Relaxed surfaces of BaSr2Au8Sn3 (Pnnm)

Miller indices refer to the conventional cell with roughly a = 14.4 Å, b = 9.8 Å, c = 4.7 Å. A slab's termination, or an adsorbate's site, needn't be the most stable one. Unless it was free, the lattice is the bulk crystal's, which may come from another functional.

A (321) slab (64 Au, 8 Ba, 24 Sn and 16 Sr atoms), relaxed in r2SCAN with the first 56 atoms held:
112
Lattice="13.5288 0 0 -3.6298 17.6819 0 0 0 25.9738" pbc="T T F"
Sn 2.141 14.587 6.398
Sn -2.97 17.17 6.396
Au 1.242 4.496 7.203
Au 3.895 5.442 7.163
Au -0.973 8.392 7.208
Sr 4.865 16.367 7.219
Au -0.039 1.938 7.346
Au -0.151 13.615 7.34
Sr 6.788 7.449 7.381
Ba 3.367 1.764 7.501
Au -2.206 10.818 7.529
Ba 1.552 10.771 7.488
Sn 10.153 1.829 7.608
Au 8.658 4.177 7.64
Sn 8.168 10.699 7.587
Au 8.117 17.231 7.615
Au 9.832 8.347 7.701
Au 6.647 13.107 7.723
Sr 9.873 14.03 7.681
Sr 11.677 5.246 7.753
Au 3.681 8.202 7.951
Au 5.287 10.557 8.016
Au 1.771 16.777 8.029
Au 7.316 1.556 8.12
Au 3.837 13.208 8.107
Sn 1.147 7.094 8.168
Au -1.179 16.257 8.283
Sn 6.038 4.292 8.376
Sn 7.184 15.304 9.349
Sn -1.266 12.48 9.525
Au 0.797 3.324 9.601
Au 9.212 6.471 9.741
Au 9.739 11.481 9.849
Au 11.538 2.742 9.9
Au 7.958 9.014 10.028
Au 9.773 0.246 10.079
Sr 1.437 14.421 10.075
Au 5.274 2.369 10.236
Sr 3.348 5.527 10.152
Au 3.476 11.293 10.314
Ba 0 0 10.352
Sn 6.764 0 10.352
Au 6.423 6.389 10.391
Ba -1.815 8.841 10.352
Sn 4.95 8.841 10.352
Au 4.625 15.313 10.468
Sr 8.462 3.261 10.629
Sr 6.551 12.155 10.552
Au 0.126 17.436 10.626
Au 1.941 8.668 10.676
Au -1.639 14.94 10.804
Au 0.16 6.2 10.855
Au 0.687 11.211 10.964
Au 9.102 14.358 11.104
Sn 11.165 5.202 11.179
Sn 2.751 2.406 11.285
Sn 3.852 13.357 12.182
Sn 8.899 10.489 12.341
Au 10.981 1.422 12.439
Au 5.99 4.55 12.53
Au 8.198 0.765 12.664
Sr 0.088 3.585 12.806
Sr -1.808 12.398 12.812
Au 6.331 9.521 12.88
Au 4.752 7.077 12.952
Sn -0.124 15.811 13.02
Au 2.918 15.982 12.98
Au 1.919 0.459 13.065
Ba 8.436 6.923 13.097
Sn 1.586 6.993 13.071
Ba 6.619 15.783 13.108
Au 3.222 4.498 13.167
Au 0.09 9.448 13.211
Sr 3.202 10.211 13.217
Sr 5.125 1.404 13.419
Au 1.395 13.367 13.354
Au -3.135 15.486 13.388
Au -1.316 6.727 13.492
Au 8.705 12.999 13.608
Au 10.583 4.21 13.663
Au 5.919 12.461 13.651
Sn 7.99 3.267 13.932
Au 10.864 9.314 13.901
Sn 12.923 0.454 14.149
Sn 0.614 11.48 15.201
Au -0.682 14.209 15.245
Au 4.229 17.214 15.247
Au 2.806 2.577 15.394
Au 1.351 5.173 15.386
Au 2.926 7.507 15.447
Au 1.25 16.673 15.389
Sn 5.394 8.71 15.477
Au -0.003 2.65 15.695
Au 10.311 7.356 15.811
Sr 8.469 10.525 15.794
Au 8.424 16.17 15.839
Sr 10.304 1.745 15.886
Au 8.807 4.954 15.919
Sn 12.035 5.051 15.917
Au -2.027 11.55 15.866
Sn 10.077 13.931 15.876
Ba 5.119 4.991 16.007
Au 6.72 13.825 16.028
Ba 3.301 14.015 16.017
Au 6.822 2.149 16.11
Sr -0.145 8.292 16.143
Au 5.434 11.378 16.148
Au 2.826 10.295 16.242
Sr -1.844 17.085 16.223
Au 7.582 7.392 16.295
Sn 4.529 1.16 17.052
Sn 6.01 16.243 17.097
